Relaxed structures: In0.4375Ga0.5625As/Al0.5625Ga0.4375As on GaAs(001)

Each layer is strained to the substrate's lattice, and an alloy is one quasirandom cell.

A superlattice of the two layers (Al13As48Ga25In10), relaxed in r2SCAN:
96
Lattice="7.9917 0 0 0 7.9917 0 0 0 35.0754" pbc="T T T"
Ga 4.016 4.009 0.791
In 7.966 4.008 0.816
Ga 4.016 7.975 0.831
In 7.967 7.977 0.816
As 2.104 4.076 2.275
As 2.085 7.91 2.31
As 5.902 0.004 2.391
As 5.881 3.991 2.359
In 2.042 2.013 3.833
Ga 5.933 2.013 3.805
Ga 2.052 5.977 3.779
Ga 5.945 5.979 3.783
As 0 5.915 5.135
As 7.873 2.091 5.263
As 4.001 5.992 5.269
As 4.104 1.993 5.399
Ga 4.023 4.031 6.735
Ga 7.944 4.044 6.715
Ga 4.038 7.949 6.744
In 7.955 7.959 6.746
As 1.997 4.002 8.082
As 2.111 0.003 8.188
As 5.972 4.102 8.205
As 5.884 7.891 8.309
In 2.08 2.033 9.782
In 5.934 2.028 9.788
In 2.064 5.967 9.78
Ga 5.932 5.969 9.779
As 7.888 5.987 11.182
As 0.013 2 11.308
As 4.106 5.968 11.416
As 4.007 2.016 11.545
Ga 4.041 4.032 12.924
In 7.953 4.036 12.872
In 7.953 7.946 12.862
Ga 4.041 7.95 12.888
As 2.088 7.871 14.335
As 2.081 4.111 14.351
As 5.916 3.997 14.483
As 5.908 7.988 14.467
In 2.023 1.992 15.832
Ga 5.95 1.995 15.892
Ga 2.038 5.994 15.875
Ga 5.962 5.995 15.89
As 0.006 5.999 17.273
As 3.997 5.997 17.348
As 4.066 1.992 17.421
As 7.905 1.994 17.35
Al 7.979 4.014 18.724
Al 7.978 7.974 18.736
Ga 4.009 4.012 18.782
Al 4.008 7.973 18.79
As 1.984 0.002 20.162
As 1.982 3.994 20.156
As 6.01 4.016 20.186
As 6.006 7.97 20.191
Al 1.994 2.001 21.583
Ga 5.999 2.001 21.586
Ga 1.993 5.989 21.583
Ga 5.998 5.99 21.623
As 0.003 1.996 23.008
As 3.994 1.995 23.002
As 0.009 5.997 23.023
As 3.986 5.998 23.016
Al 0.002 0.004 24.434
Al 3.995 0.004 24.434
Ga 0.001 3.995 24.424
Ga 3.995 3.995 24.424
As 5.997 0.003 25.848
As 1.995 3.993 25.849
As 5.997 3.992 25.846
As 1.996 0.002 25.851
Al 1.991 2 27.267
Al 6.002 1.998 27.272
Al 1.99 5.992 27.263
Ga 5.998 5.99 27.265
As 0.003 2 28.704
As 3.994 1.998 28.667
As 0.002 5.992 28.706
As 3.992 5.995 28.671
Al 0.003 0.001 30.128
Al 3.995 0.002 30.083
Al 0.004 3.995 30.131
Ga 3.996 3.995 30.086
As 2.025 0.004 31.526
As 5.969 0.009 31.512
As 2.025 3.99 31.534
As 5.969 3.987 31.521
Ga 2.044 5.996 32.949
Ga 5.953 5.997 32.918
Al 2.039 1.993 32.96
Ga 5.947 1.994 32.957
As 7.977 5.993 34.248
As 7.99 1.997 34.275
As 4.019 6.002 34.428
As 3.994 1.987 34.461
